Relaxed structures from a DFT study of these cases:
- interstitial O in Ag (Fm-3m)
- off-center O on Ag's site in Ag (Fm-3m)

They can include metastable forms and reference structures, such as a clean host or a free molecule. Learned potentials proposed many of the starting structures, and made any amorphous part.

A periodic cell (216 Ag and 1 O atoms), relaxed in r2SCAN:
217
Lattice="0 12.314 12.314 12.314 0 12.314 12.314 12.314 0" pbc="T T T"
O 2.052 2.052 2.052
Ag 8.216 6.163 2.052
Ag 6.163 8.216 2.052
Ag 10.256 8.203 2.052
Ag 8.203 10.256 2.052
Ag 4.115 4.115 4.115
Ag 8.219 4.109 4.109
Ag 6.164 6.164 4.111
Ag 10.263 6.156 4.106
Ag 4.109 8.219 4.109
Ag 8.209 8.209 4.108
Ag 12.31 8.2 4.109
Ag 6.156 10.263 4.106
Ag 10.254 10.254 4.111
Ag 8.2 12.31 4.109
Ag 12.303 12.303 4.115
Ag 14.366 14.366 4.299
Ag 8.216 2.052 6.163
Ag 6.164 4.111 6.164
Ag 10.263 4.106 6.156
Ag 4.111 6.164 6.164
Ag 8.211 6.159 6.159
Ag 12.313 6.156 6.156
Ag 2.052 8.216 6.163
Ag 6.159 8.211 6.159
Ag 10.26 8.207 6.159
Ag 14.366 8.203 6.163
Ag 4.106 10.263 6.156
Ag 8.207 10.26 6.159
Ag 12.308 10.254 6.164
Ag 6.156 12.313 6.156
Ag 10.254 12.308 6.164
Ag 14.366 12.287 6.186
Ag 8.203 14.366 6.163
Ag 12.287 14.366 6.186
Ag 16.445 14.366 6.186
Ag 14.366 16.445 6.186
Ag 6.163 2.052 8.216
Ag 10.256 2.052 8.203
Ag 4.109 4.109 8.219
Ag 8.209 4.108 8.209
Ag 12.31 4.109 8.2
Ag 2.052 6.163 8.216
Ag 6.159 6.159 8.211
Ag 10.26 6.159 8.207
Ag 14.366 6.163 8.203
Ag 4.108 8.209 8.209
Ag 8.209 8.209 8.209
Ag 12.311 8.209 8.209
Ag 2.052 10.256 8.203
Ag 6.159 10.26 8.207
Ag 10.26 10.26 8.211
Ag 14.366 10.256 8.216
Ag 18.473 10.26 8.211
Ag 4.109 12.31 8.2
Ag 8.209 12.311 8.209
Ag 12.31 12.31 8.219
Ag 16.423 12.31 8.219
Ag 6.163 14.366 8.203
Ag 10.256 14.366 8.216
Ag 14.366 14.366 8.217
Ag 12.31 16.423 8.219
Ag 10.26 18.473 8.211
Ag 8.203 2.052 10.256
Ag 6.156 4.106 10.263
Ag 10.254 4.111 10.254
Ag 4.106 6.156 10.263
Ag 8.207 6.159 10.26
Ag 12.308 6.164 10.254
Ag 2.052 8.203 10.256
Ag 6.159 8.207 10.26
Ag 10.26 8.211 10.26
Ag 14.366 8.216 10.256
Ag 18.473 8.211 10.26
Ag 4.111 10.254 10.254
Ag 8.211 10.26 10.26
Ag 12.313 10.263 10.263
Ag 16.42 10.263 10.263
Ag 20.521 10.26 10.26
Ag 6.164 12.308 10.254
Ag 10.263 12.313 10.263
Ag 14.366 12.313 10.263
Ag 18.47 12.313 10.263
Ag 8.216 14.366 10.256
Ag 12.313 14.366 10.263
Ag 16.419 14.366 10.263
Ag 10.263 16.42 10.263
Ag 14.366 16.419 10.263
Ag 8.211 18.473 10.26
Ag 12.313 18.47 10.263
Ag 10.26 20.521 10.26
Ag 8.2 4.109 12.31
Ag 12.303 4.115 12.303
Ag 6.156 6.156 12.313
Ag 10.254 6.164 12.308
Ag 14.366 6.186 12.287
Ag 4.109 8.2 12.31
Ag 8.209 8.209 12.311
Ag 12.31 8.219 12.31
Ag 16.423 8.219 12.31
Ag 6.164 10.254 12.308
Ag 10.263 10.263 12.313
Ag 14.366 10.263 12.313
Ag 18.47 10.263 12.313
Ag 4.115 12.303 12.303
Ag 8.219 12.31 12.31
Ag 12.314 12.314 12.314
Ag 16.418 12.314 12.314
Ag 20.514 12.31 12.31
Ag 6.186 14.366 12.287
Ag 10.263 14.366 12.313
Ag 14.366 14.366 12.315
Ag 18.469 14.366 12.313
Ag 22.546 14.366 12.287
Ag 8.219 16.423 12.31
Ag 12.314 16.418 12.314
Ag 16.418 16.418 12.314
Ag 10.263 18.47 12.313
Ag 14.366 18.469 12.313
Ag 12.31 20.514 12.31
Ag 14.366 22.546 12.287
Ag 14.366 4.299 14.366
Ag 8.203 6.163 14.366
Ag 12.287 6.186 14.366
Ag 16.445 6.186 14.366
Ag 6.163 8.203 14.366
Ag 10.256 8.216 14.366
Ag 14.366 8.217 14.366
Ag 8.216 10.256 14.366
Ag 12.313 10.263 14.366
Ag 16.419 10.263 14.366
Ag 6.186 12.287 14.366
Ag 10.263 12.313 14.366
Ag 14.366 12.315 14.366
Ag 18.469 12.313 14.366
Ag 22.546 12.287 14.366
Ag 4.299 14.366 14.366
Ag 8.217 14.366 14.366
Ag 12.315 14.366 14.366
Ag 16.418 14.366 14.366
Ag 20.516 14.366 14.366
Ag 24.434 14.366 14.366
Ag 6.186 16.445 14.366
Ag 10.263 16.419 14.366
Ag 14.366 16.418 14.366
Ag 18.469 16.419 14.366
Ag 22.546 16.445 14.366
Ag 12.313 18.469 14.366
Ag 16.419 18.469 14.366
Ag 14.366 20.516 14.366
Ag 12.287 22.546 14.366
Ag 16.445 22.546 14.366
Ag 14.366 24.434 14.366
Ag 14.366 6.186 16.445
Ag 12.31 8.219 16.423
Ag 10.263 10.263 16.42
Ag 14.366 10.263 16.419
Ag 8.219 12.31 16.423
Ag 12.314 12.314 16.418
Ag 16.418 12.314 16.418
Ag 6.186 14.366 16.445
Ag 10.263 14.366 16.419
Ag 14.366 14.366 16.418
Ag 18.469 14.366 16.419
Ag 22.546 14.366 16.445
Ag 12.314 16.418 16.418
Ag 16.418 16.418 16.418
Ag 20.514 16.423 16.423
Ag 24.617 16.429 16.429
Ag 14.366 18.469 16.419
Ag 18.47 18.47 16.42
Ag 22.568 18.478 16.425
Ag 16.423 20.514 16.423
Ag 20.523 20.523 16.422
Ag 14.366 22.546 16.445
Ag 18.478 22.568 16.425
Ag 16.429 24.617 16.429
Ag 10.26 8.211 18.473
Ag 8.211 10.26 18.473
Ag 12.313 10.263 18.47
Ag 10.263 12.313 18.47
Ag 14.366 12.313 18.469
Ag 12.313 14.366 18.469
Ag 16.419 14.366 18.469
Ag 14.366 16.419 18.469
Ag 18.47 16.42 18.47
Ag 22.568 16.425 18.478
Ag 16.42 18.47 18.47
Ag 20.521 18.473 18.473
Ag 24.622 18.478 18.478
Ag 18.473 20.521 18.473
Ag 16.425 22.568 18.478
Ag 18.478 24.622 18.478
Ag 10.26 10.26 20.521
Ag 12.31 12.31 20.514
Ag 14.366 14.366 20.516
Ag 16.423 16.423 20.514
Ag 20.523 16.422 20.523
Ag 18.473 18.473 20.521
Ag 16.422 20.523 20.523
Ag 20.523 20.523 20.523
Ag 24.625 20.523 20.523
Ag 20.523 24.625 20.523
Ag 14.366 12.287 22.546
Ag 12.287 14.366 22.546
Ag 16.445 14.366 22.546
Ag 14.366 16.445 22.546
Ag 18.478 16.425 22.568
Ag 16.425 18.478 22.568
Ag 24.622 22.568 22.568
Ag 22.568 24.622 22.568
Ag 14.366 14.366 24.434
Ag 16.429 16.429 24.617
Ag 18.478 18.478 24.622
Ag 20.523 20.523 24.625
Ag 22.568 22.568 24.622
Ag 24.617 24.617 24.617

A periodic cell (215 Ag and 1 O atoms), relaxed in r2SCAN:
216
Lattice="0 12.314 12.314 12.314 0 12.314 12.314 12.314 0" pbc="T T T"
Ag 6.15 6.15 0
Ag 8.206 8.205 0
Ag 10.288 12.303 2.026
Ag 6.157 4.104 2.052
Ag 4.109 6.159 2.055
Ag 8.212 6.16 2.051
Ag 6.162 8.213 2.052
Ag 12.314 14.364 2.076
Ag 4.099 0.001 4.099
Ag 6.156 2.051 4.103
Ag 4.104 4.103 4.104
Ag 8.209 4.105 4.105
Ag 2.055 6.159 4.109
Ag 6.159 6.158 4.104
Ag 10.263 6.16 4.102
Ag 4.107 8.211 4.107
Ag 8.214 8.214 4.1
Ag 12.314 8.205 4.108
Ag 6.161 10.263 4.103
Ag 10.27 10.267 4.093
Ag 14.358 10.267 4.093
Ag 8.215 12.315 4.099
Ag 12.314 12.305 4.104
Ag 10.264 14.359 4.1
Ag 14.364 14.359 4.1
Ag 12.314 16.406 4.095
Ag 6.157 0 6.157
Ag 4.103 2.051 6.156
Ag 8.211 2.051 6.158
Ag 2.052 4.104 6.157
Ag 6.157 4.103 6.157
Ag 10.262 4.104 6.157
Ag 0 6.15 6.15
Ag 12.314 6.15 6.164
Ag 4.104 6.158 6.159
Ag 8.21 6.158 6.155
Ag 2.052 8.213 6.162
Ag 6.157 8.212 6.157
Ag 10.262 8.213 6.152
Ag 14.366 8.213 6.152
Ag 4.103 10.263 6.161
Ag 8.211 10.263 6.153
Ag 12.314 10.259 6.162
Ag 16.417 10.263 6.153
Ag 6.157 12.314 6.157
Ag 10.262 12.312 6.16
Ag 14.366 12.312 6.16
Ag 8.211 14.365 6.156
Ag 12.314 14.363 6.16
Ag 10.262 16.418 6.157
Ag 8.215 0.001 8.215
Ag 6.158 2.051 8.211
Ag 4.105 4.105 8.209
Ag 8.21 4.103 8.21
Ag 2.051 6.16 8.212
Ag 6.155 6.158 8.21
Ag 10.259 6.159 8.205
Ag 0 8.205 8.206
Ag 4.1 8.214 8.214
Ag 8.207 8.211 8.207
Ag 12.314 8.208 8.209
Ag 6.153 10.263 8.211
Ag 10.26 10.26 8.21
Ag 14.368 10.26 8.21
Ag 18.475 10.263 8.211
Ag 4.099 12.315 8.215
Ag 8.209 12.313 8.209
Ag 12.314 12.313 8.211
Ag 16.419 12.313 8.209
Ag 6.156 14.365 8.211
Ag 10.261 14.365 8.209
Ag 14.367 14.365 8.209
Ag 8.209 16.419 8.209
Ag 12.314 16.417 8.208
Ag 10.263 18.474 8.212
Ag 6.157 4.104 10.262
Ag 10.262 4.11 10.262
Ag 14.366 4.11 10.262
Ag 4.102 6.16 10.263
Ag 8.205 6.159 10.259
Ag 12.314 6.162 10.255
Ag 6.152 8.213 10.262
Ag 10.261 8.209 10.261
Ag 14.367 8.209 10.261
Ag 18.476 8.213 10.262
Ag 4.093 10.267 10.27
Ag 8.21 10.26 10.26
Ag 12.314 10.263 10.261
Ag 16.418 10.26 10.26
Ag 20.535 10.267 10.27
Ag 2.026 12.303 10.288
Ag 6.16 12.312 10.262
Ag 10.262 12.314 10.262
Ag 14.366 12.314 10.262
Ag 18.468 12.312 10.262
Ag 4.1 14.359 10.264
Ag 8.209 14.365 10.261
Ag 12.314 14.366 10.262
Ag 16.419 14.365 10.261
Ag 20.528 14.359 10.264
Ag 6.157 16.418 10.262
Ag 10.26 16.416 10.26
Ag 14.368 16.416 10.26
Ag 8.212 18.474 10.263
Ag 12.314 18.466 10.262
Ag 10.268 20.528 10.268
Ag 14.36 20.528 10.268
Ag 12.314 22.588 10.286
O 12.314 1.054 12.314
Ag 12.314 4.153 12.314
Ag 6.164 6.15 12.314
Ag 10.255 6.162 12.314
Ag 14.373 6.162 12.314
Ag 4.108 8.205 12.314
Ag 8.209 8.208 12.314
Ag 12.314 8.216 12.314
Ag 16.419 8.208 12.314
Ag 6.162 10.259 12.314
Ag 10.261 10.263 12.314
Ag 14.367 10.263 12.314
Ag 18.466 10.259 12.314
Ag 4.104 12.305 12.314
Ag 8.211 12.313 12.314
Ag 12.314 12.314 12.314
Ag 16.417 12.313 12.314
Ag 20.524 12.305 12.314
Ag 2.076 14.364 12.314
Ag 6.16 14.363 12.314
Ag 10.262 14.366 12.314
Ag 14.366 14.366 12.314
Ag 18.468 14.363 12.314
Ag 22.552 14.364 12.314
Ag 4.095 16.406 12.314
Ag 8.208 16.417 12.314
Ag 12.314 16.416 12.314
Ag 16.42 16.417 12.314
Ag 20.533 16.406 12.314
Ag 10.262 18.466 12.314
Ag 14.366 18.466 12.314
Ag 12.314 20.523 12.314
Ag 10.286 22.588 12.314
Ag 14.341 22.588 12.314
Ag 12.314 22.588 14.341
Ag 14.34 24.617 14.34
Ag 10.262 4.11 14.366
Ag 14.366 4.11 14.366
Ag 12.314 6.162 14.373
Ag 6.152 8.213 14.366
Ag 10.261 8.209 14.367
Ag 14.367 8.209 14.367
Ag 4.093 10.267 14.358
Ag 8.21 10.26 14.368
Ag 12.314 10.263 14.367
Ag 16.418 10.26 14.368
Ag 20.535 10.267 14.358
Ag 6.16 12.312 14.366
Ag 10.262 12.314 14.366
Ag 14.366 12.314 14.366
Ag 18.468 12.312 14.366
Ag 4.1 14.359 14.364
Ag 8.209 14.365 14.367
Ag 12.314 14.366 14.366
Ag 16.419 14.365 14.367
Ag 20.528 14.359 14.364
Ag 10.26 16.416 14.368
Ag 14.368 16.416 14.368
Ag 18.471 16.418 14.366
Ag 12.314 18.466 14.366
Ag 16.416 18.474 14.365
Ag 20.519 18.473 14.368
Ag 10.268 20.528 14.36
Ag 14.36 20.528 14.36
Ag 12.314 8.208 16.419
Ag 6.153 10.263 16.417
Ag 10.26 10.26 16.418
Ag 14.368 10.26 16.418
Ag 8.209 12.313 16.419
Ag 12.314 12.313 16.417
Ag 16.419 12.313 16.419
Ag 10.261 14.365 16.419
Ag 14.367 14.365 16.419
Ag 18.472 14.365 16.417
Ag 12.314 16.417 16.42
Ag 16.419 16.419 16.419
Ag 20.524 16.417 16.418
Ag 14.365 18.474 16.416
Ag 18.469 18.472 16.418
Ag 22.573 18.473 16.423
Ag 16.414 20.528 16.414
Ag 20.521 20.525 16.421
Ag 10.262 8.213 18.476
Ag 8.211 10.263 18.475
Ag 12.314 10.259 18.466
Ag 10.262 12.312 18.468
Ag 14.366 12.312 18.468
Ag 12.314 14.363 18.468
Ag 16.417 14.365 18.472
Ag 14.366 16.418 18.471
Ag 18.471 16.417 18.471
Ag 16.418 18.472 18.469
Ag 20.524 18.472 18.473
Ag 18.471 20.526 18.471
Ag 10.27 10.267 20.535
Ag 14.358 10.267 20.535
Ag 12.314 12.305 20.524
Ag 10.264 14.359 20.528
Ag 14.364 14.359 20.528
Ag 12.314 16.406 20.533
Ag 16.418 16.417 20.524
Ag 14.368 18.473 20.519
Ag 18.473 18.472 20.524
Ag 16.421 20.525 20.521
Ag 20.528 20.528 20.528
Ag 12.314 14.364 22.552
Ag 16.423 18.473 22.573
Ag 22.602 24.617 22.602
